Relaxed structures from a DFT study of the etch step (*N)2(*NH)Si(NH2) + HF(g) → (*N)2(*NH)SiF + NH3(g) (HF replacing NH2, with a neighbouring group of the surface as the proton's relay) on amorphous Si3N4 with 4.3 NH2 and 4.3 NH per nm²

They can include metastable forms, forms that only their symmetry keeps from distorting, and reference structures, such as a clean host or a free molecule. Many lattices were held, and may come from another functional. Learned potentials proposed many of the starting structures, and made any amorphous part.

A slab (1 F, 29 H, 46 N and 31 Si atoms), relaxed in r2SCAN+rVV10 with the first 39 atoms held:
107
Lattice="10.7284 0 0 0.5929 10.8538 0 0 0 25" pbc="T T F"
H 2.188 4.547 6
H 5.754 2.33 6.18
H 10.494 4.261 6.169
H 3.997 7.335 6.398
H 6.981 8.052 6.418
H 3.483 2.948 6.589
H 6.258 10.457 6.727
H 5.228 4.859 6.786
Si 1.007 4.577 6.898
H 1.956 8.568 7.009
H 10.335 1.802 7.179
N 3.734 6.919 7.282
Si 5.192 1.868 7.478
N 3.711 2.662 7.536
N 8.811 6.255 7.483
H 2.967 10.382 7.474
N 5.474 0.144 7.553
H 8.732 0.884 7.606
H 11.187 8.916 7.608
N 0.959 6.191 7.706
Si 7.428 7.49 7.714
N 8.138 0.096 7.828
Si 4.791 5.75 7.882
Si 2.231 7.385 7.867
N 10.335 8.554 8.019
N 1.193 3.546 8.275
Si 10.277 6.88 8.401
N 3.258 10.443 8.433
Si 10.619 2.415 8.501
N 6.178 6.616 8.522
Si 6.697 0.455 8.707
N 6.376 2.136 8.839
Si 2.889 3.427 8.774
Si 9.291 9.658 8.783
Si 8.696 4.95 8.914
N 7.897 8.588 8.904
N 9.094 3.269 8.985
N 3.942 4.813 9.137
N 2.371 7.853 9.543
Si 2.262 0.793 9.619
N 0.541 1.141 9.566
Si 3.492 9.258 9.627
Si 7.489 3.035 9.837
N 9.793 5.967 9.786
N 7.271 4.744 9.882
N 3.072 2.267 10.001
N 4.984 8.617 10.002
Si 6.642 8.913 10.045
Si 6.427 6.202 10.216
N 7.103 10.53 10.348
N 9.644 10.52 10.309
Si 3.928 5.094 10.825
N 3.429 10.553 10.804
Si 10.521 0.265 10.895
Si 1.971 7.067 11.1
N 7.054 7.581 11.1
N 5.017 6.283 11.249
N 2.304 5.342 11.277
Si 10.041 5.744 11.437
N 7.771 2.493 11.468
Si 8.426 10.317 11.512
Si 3.647 2.453 11.623
N 4.642 3.795 11.626
Si 4.703 7.941 11.624
N 0.975 9.685 11.604
N 10.53 4.107 11.798
N 0.39 7.047 11.752
N 3.036 7.989 12.147
N 4.738 1.267 12.198
Si 9.429 2.773 12.234
N 10.462 1.358 12.27
Si 4.378 10.704 12.256
Si 1.453 4.264 12.394
Si 10.654 8.572 12.413
N 8.986 8.858 12.353
H 5.064 4.072 12.507
N 8.708 5.998 12.501
Si 7.942 7.517 12.544
Si 6.439 1.738 12.551
N 2.22 2.7 12.592
N 5.253 9.275 12.59
Si 2.148 9.372 12.842
N 7.311 0.318 12.88
Si 1.259 1.399 13.238
N 2.944 10.841 13.309
H 8.93 5.618 13.415
H 5.829 9.158 13.415
H 7.732 0.149 13.786
N 8.986 3.095 13.921
N 0.866 8.809 13.866
N 6.169 2.737 13.954
H 8.202 3.741 13.975
N 1.414 5.013 13.951
H 1.76 5.96 14.02
N 7.129 7.659 14.054
H 5.217 2.614 14.282
H 9.789 3.49 14.411
H 6.628 6.882 14.459
H 0.943 8.158 14.634
H 6.779 2.541 14.739
H 1.698 4.455 14.743
N 0.736 1.835 14.815
H 8.716 1.954 14.756
H 7.55 8.239 14.766
H 10.658 1.323 15.169
F 8.531 1.165 15.405
H 1.467 1.793 15.515

A slab (1 F, 29 H, 46 N and 31 Si atoms), relaxed in r2SCAN+rVV10 with the first 39 atoms held:
107
Lattice="10.7284 0 0 0.5929 10.8538 0 0 0 25" pbc="T T F"
H 2.188 4.547 6
H 5.754 2.33 6.18
H 10.494 4.261 6.169
H 3.997 7.335 6.398
H 6.981 8.052 6.418
H 3.483 2.948 6.589
H 6.258 10.457 6.727
H 5.228 4.859 6.786
Si 1.007 4.577 6.898
H 1.956 8.568 7.009
H 10.335 1.802 7.179
N 3.734 6.919 7.282
Si 5.192 1.868 7.478
N 3.711 2.662 7.536
N 8.811 6.255 7.483
H 2.967 10.382 7.474
N 5.474 0.144 7.553
H 8.732 0.884 7.606
H 11.187 8.916 7.608
N 0.959 6.191 7.706
Si 7.428 7.49 7.714
N 8.138 0.096 7.828
Si 4.791 5.75 7.882
Si 2.231 7.385 7.867
N 10.335 8.554 8.019
N 1.193 3.546 8.275
Si 10.277 6.88 8.401
N 3.258 10.443 8.433
Si 10.619 2.415 8.501
N 6.178 6.616 8.522
Si 6.697 0.455 8.707
N 6.376 2.136 8.839
Si 2.889 3.427 8.774
Si 9.291 9.658 8.783
Si 8.696 4.95 8.914
N 7.897 8.588 8.904
N 9.094 3.269 8.985
N 3.942 4.813 9.137
N 2.371 7.853 9.543
Si 2.241 0.792 9.613
N 0.528 1.129 9.557
Si 3.475 9.257 9.629
N 9.795 5.964 9.79
Si 7.547 2.998 9.875
N 7.272 4.729 9.897
N 3.06 2.254 10.019
N 4.968 8.638 10.05
Si 6.643 8.908 10.046
Si 6.429 6.18 10.215
N 7.056 10.539 10.344
N 9.617 10.541 10.318
Si 3.919 5.073 10.824
N 3.353 10.541 10.814
Si 10.513 0.251 10.891
Si 1.941 7.054 11.098
N 7.039 7.571 11.087
N 2.299 5.335 11.28
N 5.011 6.259 11.258
N 8.065 2.444 11.371
Si 10.015 5.743 11.442
Si 8.356 10.462 11.504
N 4.613 3.756 11.615
Si 4.67 7.911 11.631
N 0.925 9.645 11.593
Si 3.626 2.42 11.651
N 11.085 7.043 11.762
N 10.556 4.146 11.871
Si 9.51 2.738 12.136
N 2.995 7.957 12.17
N 10.546 1.329 12.275
N 8.906 8.928 12.34
Si 4.229 10.616 12.289
N 4.552 1.177 12.366
Si 1.466 4.269 12.419
Si 10.559 8.575 12.382
H 5.051 4.029 12.48
N 8.684 6.031 12.515
Si 7.899 7.555 12.542
N 2.218 2.706 12.646
N 5.208 9.233 12.647
Si 2.049 9.302 12.858
N 7.262 0.335 12.984
H 6.723 3.411 13.116
Si 1.28 1.367 13.259
Si 5.907 1.267 13.403
N 2.847 10.743 13.365
H 8.919 5.729 13.454
H 5.288 9.067 13.643
H 8.193 10.63 13.76
N 6.353 2.859 13.889
N 0.747 8.781 13.872
N 9.168 2.984 13.965
N 1.424 4.941 14.029
H 1.177 5.927 14.036
N 7.196 7.572 14.112
H 8.205 2.707 14.22
H 9.294 3.955 14.234
H 6.542 6.863 14.41
H 9.904 2.449 14.498
H 5.712 3.382 14.471
H 2.296 4.844 14.537
H 0.8 8.113 14.627
H 7.036 8.445 14.591
F 5.424 0.61 14.801
N 0.761 1.748 14.883
H 1.321 2.454 15.347
H 0.706 0.927 15.476

A slab (1 F, 29 H, 46 N and 31 Si atoms), relaxed in r2SCAN+rVV10 with the first 39 atoms held:
107
Lattice="10.7284 0 0 0.5929 10.8538 0 0 0 25" pbc="T T F"
H 2.188 4.547 6
H 5.754 2.33 6.18
H 10.494 4.261 6.169
H 3.997 7.335 6.398
H 6.981 8.052 6.418
H 3.483 2.948 6.589
H 6.258 10.457 6.727
H 5.228 4.859 6.786
Si 1.007 4.577 6.898
H 1.956 8.568 7.009
H 10.335 1.802 7.179
N 3.734 6.919 7.282
Si 5.192 1.868 7.478
N 3.711 2.662 7.536
N 8.811 6.255 7.483
H 2.967 10.382 7.474
N 5.474 0.144 7.553
H 8.732 0.884 7.606
H 11.187 8.916 7.608
N 0.959 6.191 7.706
Si 7.428 7.49 7.714
N 8.138 0.096 7.828
Si 4.791 5.75 7.882
Si 2.231 7.385 7.867
N 10.335 8.554 8.019
N 1.193 3.546 8.275
Si 10.277 6.88 8.401
N 3.258 10.443 8.433
Si 10.619 2.415 8.501
N 6.178 6.616 8.522
Si 6.697 0.455 8.707
N 6.376 2.136 8.839
Si 2.889 3.427 8.774
Si 9.291 9.658 8.783
Si 8.696 4.95 8.914
N 7.897 8.588 8.904
N 9.094 3.269 8.985
N 3.942 4.813 9.137
N 2.371 7.853 9.543
Si 2.241 0.792 9.613
N 0.528 1.129 9.557
Si 3.475 9.258 9.629
N 9.795 5.964 9.79
Si 7.547 2.998 9.875
N 7.272 4.729 9.896
N 3.061 2.254 10.018
N 4.968 8.637 10.049
Si 6.643 8.909 10.046
Si 6.429 6.181 10.215
N 7.056 10.539 10.344
N 9.617 10.541 10.318
Si 3.919 5.074 10.823
N 3.354 10.541 10.814
Si 10.513 0.251 10.891
Si 1.94 7.054 11.098
N 7.038 7.571 11.087
N 2.299 5.335 11.28
N 5.011 6.259 11.26
N 8.065 2.447 11.372
Si 10.014 5.743 11.443
Si 8.356 10.46 11.504
Si 3.626 2.419 11.65
N 4.613 3.756 11.614
Si 4.67 7.911 11.631
N 0.925 9.645 11.594
N 11.085 7.043 11.762
N 10.555 4.147 11.873
Si 9.51 2.738 12.138
N 2.995 7.957 12.17
N 10.547 1.33 12.274
N 8.905 8.927 12.341
Si 4.23 10.616 12.29
N 4.552 1.178 12.368
Si 1.466 4.269 12.418
Si 10.558 8.575 12.382
H 5.048 4.029 12.479
N 8.683 6.031 12.512
Si 7.898 7.555 12.542
N 2.217 2.706 12.642
N 5.208 9.233 12.645
Si 2.049 9.302 12.858
N 7.262 0.336 12.983
H 6.723 3.413 13.103
Si 1.281 1.367 13.26
Si 5.909 1.271 13.402
H 8.906 5.715 13.449
N 2.846 10.743 13.366
H 5.307 9.069 13.639
H 8.197 10.635 13.76
N 6.356 2.866 13.88
N 0.747 8.78 13.872
N 9.17 2.979 13.969
N 1.428 4.936 14.029
H 1.181 5.922 14.039
N 7.193 7.571 14.111
H 8.198 2.726 14.218
H 9.325 3.943 14.249
H 6.553 6.854 14.419
H 9.887 2.42 14.5
H 5.713 3.391 14.459
H 2.305 4.84 14.531
H 0.802 8.109 14.625
H 7.041 8.438 14.603
F 5.43 0.618 14.803
N 0.768 1.746 14.885
H 1.291 2.492 15.328
H 0.762 0.936 15.495

A slab (1 F, 29 H, 46 N and 31 Si atoms), relaxed in r2SCAN+rVV10 with the first 39 atoms held:
107
Lattice="10.7284 0 0 0.5929 10.8538 0 0 0 25" pbc="T T F"
H 2.188 4.547 6
H 5.754 2.33 6.18
H 10.494 4.261 6.169
H 3.997 7.335 6.398
H 6.981 8.052 6.418
H 3.483 2.948 6.589
H 6.258 10.457 6.727
H 5.228 4.859 6.786
Si 1.007 4.577 6.898
H 1.956 8.568 7.009
H 10.335 1.802 7.179
N 3.734 6.919 7.282
Si 5.192 1.868 7.478
N 3.711 2.662 7.536
N 8.811 6.255 7.483
H 2.967 10.382 7.474
N 5.474 0.144 7.553
H 8.732 0.884 7.606
H 11.187 8.916 7.608
N 0.959 6.191 7.706
Si 7.428 7.49 7.714
N 8.138 0.096 7.828
Si 4.791 5.75 7.882
Si 2.231 7.385 7.867
N 10.335 8.554 8.019
N 1.193 3.546 8.275
Si 10.277 6.88 8.401
N 3.258 10.443 8.433
Si 10.619 2.415 8.501
N 6.178 6.616 8.522
Si 6.697 0.455 8.707
N 6.376 2.136 8.839
Si 2.889 3.427 8.774
Si 9.291 9.658 8.783
Si 8.696 4.95 8.914
N 7.897 8.588 8.904
N 9.094 3.269 8.985
N 3.942 4.813 9.137
N 2.371 7.853 9.543
Si 2.261 0.795 9.619
N 0.54 1.141 9.563
Si 3.484 9.259 9.626
Si 7.495 3.031 9.823
N 9.798 5.965 9.782
N 7.273 4.741 9.891
N 3.073 2.269 10.007
N 4.98 8.624 9.994
Si 6.639 8.918 10.04
Si 6.427 6.201 10.218
N 7.103 10.533 10.345
N 9.645 10.525 10.313
Si 3.921 5.089 10.824
N 3.426 10.554 10.804
Si 10.522 0.279 10.903
Si 1.968 7.058 11.106
N 7.031 7.593 11.104
N 2.304 5.335 11.285
N 5.012 6.279 11.254
N 7.762 2.442 11.433
Si 10.033 5.744 11.441
Si 8.431 10.332 11.511
Si 3.635 2.456 11.638
N 4.65 3.787 11.622
Si 4.704 7.948 11.61
N 0.964 9.688 11.607
N 11.108 7.055 11.743
N 10.519 4.111 11.8
N 3.037 7.99 12.146
N 4.732 1.264 12.212
N 10.469 1.365 12.272
Si 9.414 2.786 12.296
Si 4.365 10.702 12.262
Si 6.435 1.728 12.448
Si 1.424 4.259 12.415
Si 10.642 8.574 12.412
N 8.964 8.863 12.368
H 5.006 4.072 12.526
N 8.729 6.023 12.51
Si 7.927 7.506 12.545
N 2.224 2.713 12.612
N 5.262 9.28 12.585
Si 2.14 9.37 12.837
N 7.367 0.384 12.898
H 8.593 5.291 13.211
Si 1.256 1.411 13.253
N 2.936 10.836 13.309
H 5.759 9.112 13.455
F 6.259 2.733 13.704
H 7.819 10.668 13.72
N 8.951 3.316 13.865
H 4.393 5.907 13.908
N 0.859 8.803 13.87
N 1.338 4.907 14.003
N 7.059 7.655 14.045
H 0.861 5.797 14.083
H 6.5 6.853 14.318
H 8.241 2.798 14.363
H 9.782 3.394 14.453
H 2.231 4.956 14.491
H 0.978 8.111 14.597
H 5.153 4.7 14.738
N 0.713 1.808 14.827
N 4.403 5.384 14.78
H 7.665 7.894 14.822
H 0.11 1.121 15.262
H 1.424 2.11 15.481
H 4.615 6.037 15.526

A slab (1 F, 29 H, 46 N and 31 Si atoms), relaxed in r2SCAN+rVV10 with the first 39 atoms held:
107
Lattice="10.7284 0 0 0.5929 10.8538 0 0 0 25" pbc="T T F"
H 2.188 4.547 6
H 5.754 2.33 6.18
H 10.494 4.261 6.169
H 3.997 7.335 6.398
H 6.981 8.052 6.418
H 3.483 2.948 6.589
H 6.258 10.457 6.727
H 5.228 4.859 6.786
Si 1.007 4.577 6.898
H 1.956 8.568 7.009
H 10.335 1.802 7.179
N 3.734 6.919 7.282
Si 5.192 1.868 7.478
N 3.711 2.662 7.536
N 8.811 6.255 7.483
H 2.967 10.382 7.474
N 5.474 0.144 7.553
H 8.732 0.884 7.606
H 11.187 8.916 7.608
N 0.959 6.191 7.706
Si 7.428 7.49 7.714
N 8.138 0.096 7.828
Si 4.791 5.75 7.882
Si 2.231 7.385 7.867
N 10.335 8.554 8.019
N 1.193 3.546 8.275
Si 10.277 6.88 8.401
N 3.258 10.443 8.433
Si 10.619 2.415 8.501
N 6.178 6.616 8.522
Si 6.697 0.455 8.707
N 6.376 2.136 8.839
Si 2.889 3.427 8.774
Si 9.291 9.658 8.783
Si 8.696 4.95 8.914
N 7.897 8.588 8.904
N 9.094 3.269 8.985
N 3.942 4.813 9.137
N 2.371 7.853 9.543
Si 2.262 0.793 9.619
N 0.541 1.142 9.567
Si 3.492 9.258 9.628
Si 7.489 3.035 9.837
N 9.794 5.966 9.786
N 7.271 4.744 9.882
N 3.074 2.266 10
N 4.984 8.618 10.002
Si 6.642 8.914 10.045
Si 6.427 6.202 10.216
N 7.103 10.53 10.348
N 9.644 10.521 10.309
Si 3.929 5.094 10.825
N 3.428 10.553 10.804
Si 10.52 0.266 10.896
Si 1.971 7.068 11.1
N 7.054 7.582 11.1
N 5.018 6.283 11.25
N 2.306 5.344 11.28
Si 10.042 5.745 11.438
N 7.771 2.493 11.467
Si 8.426 10.317 11.512
Si 3.648 2.452 11.621
N 4.643 3.794 11.625
Si 4.702 7.942 11.625
N 0.974 9.687 11.606
N 0.388 7.05 11.747
N 10.531 4.108 11.8
N 3.035 7.989 12.148
N 4.737 1.266 12.197
Si 9.428 2.774 12.233
N 10.461 1.359 12.27
Si 4.377 10.704 12.257
Si 1.455 4.264 12.394
Si 10.653 8.572 12.413
N 8.985 8.859 12.354
H 5.066 4.071 12.506
N 8.709 5.999 12.502
Si 7.942 7.517 12.545
Si 6.438 1.738 12.55
N 2.219 2.699 12.587
N 5.252 9.275 12.591
Si 2.147 9.372 12.843
N 7.311 0.319 12.88
Si 1.258 1.4 13.236
N 2.943 10.841 13.311
H 8.933 5.621 13.416
H 5.826 9.156 13.417
H 7.731 0.151 13.787
N 8.981 3.102 13.918
N 1.418 5.018 13.949
N 0.866 8.806 13.867
N 6.17 2.738 13.952
H 8.192 3.743 13.967
H 1.833 5.936 14.029
N 7.128 7.658 14.054
H 5.216 2.627 14.278
H 9.78 3.505 14.409
H 6.635 6.875 14.459
H 0.948 8.141 14.623
H 6.776 2.535 14.739
H 1.643 4.44 14.747
N 0.736 1.844 14.813
H 8.713 1.965 14.753
H 7.553 8.234 14.767
H 10.656 1.336 15.167
F 8.526 1.177 15.405
H 1.467 1.799 15.513

A slab (1 F, 29 H, 46 N and 31 Si atoms), relaxed in r2SCAN+rVV10 with the first 39 atoms held:
107
Lattice="10.7284 0 0 0.5929 10.8538 0 0 0 25" pbc="T T F"
H 2.188 4.547 6
H 5.754 2.33 6.18
H 10.494 4.261 6.169
H 3.997 7.335 6.398
H 6.981 8.052 6.418
H 3.483 2.948 6.589
H 6.258 10.457 6.727
H 5.228 4.859 6.786
Si 1.007 4.577 6.898
H 1.956 8.568 7.009
H 10.335 1.802 7.179
N 3.734 6.919 7.282
Si 5.192 1.868 7.478
N 3.711 2.662 7.536
N 8.811 6.255 7.483
H 2.967 10.382 7.474
N 5.474 0.144 7.553
H 8.732 0.884 7.606
H 11.187 8.916 7.608
N 0.959 6.191 7.706
Si 7.428 7.49 7.714
N 8.138 0.096 7.828
Si 4.791 5.75 7.882
Si 2.231 7.385 7.867
N 10.335 8.554 8.019
N 1.193 3.546 8.275
Si 10.277 6.88 8.401
N 3.258 10.443 8.433
Si 10.619 2.415 8.501
N 6.178 6.616 8.522
Si 6.697 0.455 8.707
N 6.376 2.136 8.839
Si 2.889 3.427 8.774
Si 9.291 9.658 8.783
Si 8.696 4.95 8.914
N 7.897 8.588 8.904
N 9.094 3.269 8.985
N 3.942 4.813 9.137
N 2.371 7.853 9.543
Si 2.262 0.793 9.619
N 0.54 1.14 9.565
Si 3.492 9.258 9.627
Si 7.49 3.035 9.837
N 9.793 5.968 9.786
N 7.271 4.744 9.882
N 3.07 2.268 10.003
N 4.984 8.617 10.001
Si 6.642 8.914 10.045
Si 6.427 6.202 10.216
N 7.103 10.53 10.348
N 9.644 10.519 10.31
Si 3.927 5.094 10.825
N 3.429 10.553 10.803
Si 10.521 0.264 10.896
Si 1.971 7.065 11.1
N 7.054 7.581 11.1
N 5.017 6.282 11.249
N 2.303 5.341 11.274
Si 10.04 5.744 11.436
N 7.772 2.493 11.467
Si 8.426 10.316 11.512
Si 3.646 2.454 11.625
N 4.641 3.795 11.628
Si 4.703 7.941 11.624
N 0.975 9.684 11.605
N 10.53 4.107 11.794
N 0.391 7.044 11.757
N 3.036 7.989 12.146
N 4.738 1.267 12.197
Si 9.429 2.773 12.233
N 10.464 1.359 12.269
Si 4.38 10.704 12.255
Si 1.451 4.264 12.395
Si 10.654 8.571 12.415
N 8.986 8.857 12.354
Si 6.439 1.738 12.549
H 5.066 4.074 12.507
N 8.708 5.997 12.5
Si 7.941 7.516 12.544
N 2.221 2.703 12.6
N 5.254 9.275 12.589
Si 2.15 9.372 12.841
N 7.312 0.318 12.879
Si 1.258 1.398 13.242
N 2.946 10.84 13.309
H 8.925 5.613 13.413
H 5.825 9.156 13.417
H 7.731 0.152 13.787
N 8.988 3.101 13.92
N 0.867 8.811 13.867
N 6.176 2.738 13.953
H 8.199 3.741 13.972
N 1.402 5.007 13.954
H 1.669 5.981 14.011
N 7.128 7.656 14.054
H 5.221 2.628 14.278
H 9.791 3.504 14.406
H 6.629 6.876 14.458
H 0.943 8.171 14.644
H 6.78 2.524 14.739
H 1.771 4.479 14.732
N 0.727 1.819 14.818
H 8.713 1.973 14.75
H 7.546 8.236 14.766
H 10.643 1.312 15.161
F 8.511 1.183 15.403
H 1.45 1.78 15.527

A slab (1 F, 29 H, 46 N and 31 Si atoms), relaxed in r2SCAN+rVV10 with the first 39 atoms held:
107
Lattice="10.7284 0 0 0.5929 10.8538 0 0 0 25" pbc="T T F"
H 2.188 4.547 6
H 5.754 2.33 6.18
H 10.494 4.261 6.169
H 3.997 7.335 6.398
H 6.981 8.052 6.418
H 3.483 2.948 6.589
H 6.258 10.457 6.727
H 5.228 4.859 6.786
Si 1.007 4.577 6.898
H 1.956 8.568 7.009
H 10.335 1.802 7.179
N 3.734 6.919 7.282
Si 5.192 1.868 7.478
N 3.711 2.662 7.536
N 8.811 6.255 7.483
H 2.967 10.382 7.474
N 5.474 0.144 7.553
H 8.732 0.884 7.606
H 11.187 8.916 7.608
N 0.959 6.191 7.706
Si 7.428 7.49 7.714
N 8.138 0.096 7.828
Si 4.791 5.75 7.882
Si 2.231 7.385 7.867
N 10.335 8.554 8.019
N 1.193 3.546 8.275
Si 10.277 6.88 8.401
N 3.258 10.443 8.433
Si 10.619 2.415 8.501
N 6.178 6.616 8.522
Si 6.697 0.455 8.707
N 6.376 2.136 8.839
Si 2.889 3.427 8.774
Si 9.291 9.658 8.783
Si 8.696 4.95 8.914
N 7.897 8.588 8.904
N 9.094 3.269 8.985
N 3.942 4.813 9.137
N 2.371 7.853 9.543
Si 2.259 0.789 9.617
N 0.538 1.138 9.562
Si 3.493 9.258 9.626
Si 7.499 3.036 9.834
N 9.795 5.962 9.789
N 7.269 4.743 9.88
N 3.073 2.259 9.993
N 4.983 8.61 9.999
Si 6.641 8.913 10.046
Si 6.425 6.201 10.218
N 7.095 10.532 10.347
N 9.635 10.53 10.316
Si 3.909 5.105 10.816
N 3.434 10.553 10.802
Si 10.52 0.265 10.897
Si 1.955 7.075 11.1
N 7.054 7.581 11.103
N 2.289 5.352 11.272
N 5.015 6.278 11.256
Si 10.031 5.743 11.446
N 7.791 2.51 11.471
Si 8.411 10.332 11.522
Si 3.635 2.445 11.616
N 4.616 3.796 11.601
Si 4.697 7.939 11.623
N 0.975 9.68 11.596
N 10.524 4.112 11.829
N 11.102 7.053 11.756
N 3.031 7.987 12.146
N 4.734 1.273 12.221
N 10.483 1.352 12.271
Si 9.44 2.765 12.271
Si 4.383 10.701 12.257
Si 1.456 4.269 12.401
Si 10.646 8.582 12.416
N 8.978 8.871 12.359
Si 6.44 1.778 12.517
H 4.93 4.076 12.519
N 8.69 5.995 12.507
N 2.217 2.702 12.584
Si 7.939 7.524 12.55
N 5.251 9.27 12.588
Si 2.147 9.372 12.839
N 7.27 0.336 12.886
Si 1.273 1.395 13.242
N 2.951 10.833 13.306
H 8.894 5.582 13.412
H 5.854 9.163 13.395
H 6.496 3.869 13.635
H 7.752 0.216 13.774
N 6.279 2.9 13.828
N 0.864 8.818 13.864
N 9.077 2.964 13.986
N 1.467 5.015 13.953
H 1.795 5.965 14.044
N 7.141 7.689 14.065
H 8.215 3.421 14.253
H 5.448 2.827 14.399
H 9.876 3.355 14.483
H 6.614 6.945 14.496
H 0.931 8.182 14.645
H 8.883 1.704 14.717
N 0.822 1.827 14.845
H 1.67 4.451 14.765
H 7.565 8.293 14.756
H 10.782 1.281 15.232
F 8.789 0.846 15.279
H 1.605 1.761 15.486

A slab (1 F, 29 H, 46 N and 31 Si atoms), relaxed in r2SCAN+rVV10 with the first 39 atoms held:
107
Lattice="10.7284 0 0 0.5929 10.8538 0 0 0 25" pbc="T T F"
H 2.188 4.547 6
H 5.754 2.33 6.18
H 10.494 4.261 6.169
H 3.997 7.335 6.398
H 6.981 8.052 6.418
H 3.483 2.948 6.589
H 6.258 10.457 6.727
H 5.228 4.859 6.786
Si 1.007 4.577 6.898
H 1.956 8.568 7.009
H 10.335 1.802 7.179
N 3.734 6.919 7.282
Si 5.192 1.868 7.478
N 3.711 2.662 7.536
N 8.811 6.255 7.483
H 2.967 10.382 7.474
N 5.474 0.144 7.553
H 8.732 0.884 7.606
H 11.187 8.916 7.608
N 0.959 6.191 7.706
Si 7.428 7.49 7.714
N 8.138 0.096 7.828
Si 4.791 5.75 7.882
Si 2.231 7.385 7.867
N 10.335 8.554 8.019
N 1.193 3.546 8.275
Si 10.277 6.88 8.401
N 3.258 10.443 8.433
Si 10.619 2.415 8.501
N 6.178 6.616 8.522
Si 6.697 0.455 8.707
N 6.376 2.136 8.839
Si 2.889 3.427 8.774
Si 9.291 9.658 8.783
Si 8.696 4.95 8.914
N 7.897 8.588 8.904
N 9.094 3.269 8.985
N 3.942 4.813 9.137
N 2.371 7.853 9.543
Si 2.262 0.793 9.619
N 0.541 1.142 9.566
Si 3.492 9.258 9.628
Si 7.489 3.036 9.837
N 9.794 5.965 9.786
N 7.271 4.744 9.882
N 3.074 2.265 9.998
N 4.984 8.617 10.002
Si 6.642 8.914 10.045
Si 6.427 6.202 10.217
N 7.103 10.53 10.348
N 9.644 10.522 10.309
Si 3.929 5.094 10.826
N 3.428 10.553 10.804
Si 10.52 0.267 10.895
Si 1.97 7.068 11.099
N 7.056 7.581 11.101
N 5.018 6.283 11.25
N 2.307 5.344 11.281
Si 10.042 5.745 11.438
N 7.771 2.496 11.47
Si 8.426 10.318 11.512
Si 3.649 2.452 11.619
N 4.643 3.793 11.622
Si 4.702 7.942 11.625
N 0.976 9.688 11.605
N 0.388 7.052 11.744
N 10.53 4.108 11.803
N 3.035 7.989 12.148
N 4.738 1.267 12.2
Si 9.428 2.773 12.235
N 10.462 1.359 12.27
Si 4.378 10.704 12.257
Si 1.455 4.265 12.394
Si 10.654 8.574 12.41
N 8.986 8.861 12.353
H 5.069 4.062 12.504
N 8.711 6 12.505
Si 7.943 7.519 12.545
Si 6.439 1.74 12.551
N 2.22 2.699 12.583
N 5.252 9.275 12.592
Si 2.147 9.371 12.843
N 7.311 0.32 12.878
Si 1.26 1.401 13.234
N 2.943 10.841 13.311
H 8.949 5.636 13.422
H 5.831 9.157 13.414
H 7.726 0.144 13.787
N 6.156 2.744 13.945
N 8.981 3.09 13.923
N 1.421 5.024 13.947
N 0.865 8.804 13.866
H 8.221 3.764 13.971
H 1.881 5.92 14.032
N 7.134 7.664 14.056
H 5.219 2.59 14.298
H 9.791 3.462 14.42
H 6.635 6.887 14.464
H 0.949 8.132 14.614
H 6.795 2.614 14.72
H 1.608 4.437 14.749
N 0.742 1.848 14.812
H 8.71 1.926 14.758
H 7.554 8.248 14.765
H 10.671 1.33 15.171
F 8.556 1.13 15.396
H 1.48 1.809 15.507

A slab (1 F, 26 H, 45 N and 31 Si atoms), relaxed in r2SCAN+rVV10 with the first 39 atoms held:
103
Lattice="10.7284 0 0 0.5929 10.8538 0 0 0 25" pbc="T T F"
H 2.188 4.547 6
H 5.754 2.33 6.18
H 10.494 4.261 6.169
H 3.997 7.335 6.398
H 6.981 8.052 6.418
H 3.483 2.948 6.589
H 6.258 10.457 6.727
H 5.228 4.859 6.786
Si 1.007 4.577 6.898
H 1.956 8.568 7.009
H 10.335 1.802 7.179
N 3.734 6.919 7.282
Si 5.192 1.868 7.478
N 3.711 2.662 7.536
N 8.811 6.255 7.483
H 2.967 10.382 7.474
N 5.474 0.144 7.553
H 8.732 0.884 7.606
H 11.187 8.916 7.608
N 0.959 6.191 7.706
Si 7.428 7.49 7.714
N 8.138 0.096 7.828
Si 4.791 5.75 7.882
Si 2.231 7.385 7.867
N 10.335 8.554 8.019
N 1.193 3.546 8.275
Si 10.277 6.88 8.401
N 3.258 10.443 8.433
Si 10.619 2.415 8.501
N 6.178 6.616 8.522
Si 6.697 0.455 8.707
N 6.376 2.136 8.839
Si 2.889 3.427 8.774
Si 9.291 9.658 8.783
Si 8.696 4.95 8.914
N 7.897 8.588 8.904
N 9.094 3.269 8.985
N 3.942 4.813 9.137
N 2.371 7.853 9.543
Si 2.259 0.795 9.618
N 0.538 1.142 9.568
Si 3.482 9.26 9.629
Si 7.494 3.033 9.822
N 9.803 5.96 9.785
N 7.272 4.741 9.889
N 3.081 2.264 9.999
N 4.978 8.627 9.998
Si 6.637 8.916 10.04
Si 6.425 6.202 10.217
N 7.102 10.531 10.345
N 9.642 10.517 10.316
Si 3.92 5.094 10.826
N 3.416 10.555 10.807
Si 10.516 0.274 10.904
Si 1.963 7.066 11.1
N 7.036 7.59 11.099
N 5.011 6.284 11.247
N 2.294 5.343 11.263
N 7.76 2.445 11.433
Si 10.038 5.74 11.448
Si 8.427 10.322 11.513
Si 3.637 2.452 11.629
N 4.634 3.796 11.643
Si 4.695 7.945 11.614
N 0.958 9.689 11.617
N 10.529 4.104 11.809
N 11.109 7.055 11.752
N 3.029 7.996 12.14
N 4.731 1.26 12.204
N 10.453 1.362 12.276
Si 9.409 2.788 12.286
Si 4.363 10.7 12.26
Si 6.433 1.725 12.447
Si 1.457 4.26 12.39
Si 10.636 8.572 12.423
N 8.958 8.856 12.378
N 8.73 6.018 12.509
Si 7.92 7.497 12.545
N 2.209 2.69 12.576
H 4.945 4.088 12.564
N 5.256 9.279 12.586
Si 2.137 9.368 12.843
N 7.364 0.379 12.894
Si 1.248 1.403 13.228
H 8.586 5.287 13.208
N 2.933 10.838 13.316
H 5.756 9.112 13.456
F 6.259 2.715 13.71
H 7.826 10.671 13.723
N 8.935 3.305 13.859
N 1.605 4.984 13.943
N 0.856 8.806 13.877
H 1.291 5.94 14.04
N 7.028 7.634 14.03
H 8.159 2.863 14.329
H 6.404 6.865 14.253
H 9.73 3.378 14.485
H 0.961 8.142 14.632
H 1.324 4.422 14.736
N 0.738 1.85 14.817
H 7.617 7.802 14.838
H 10.671 1.317 15.151
H 1.478 1.782 15.508
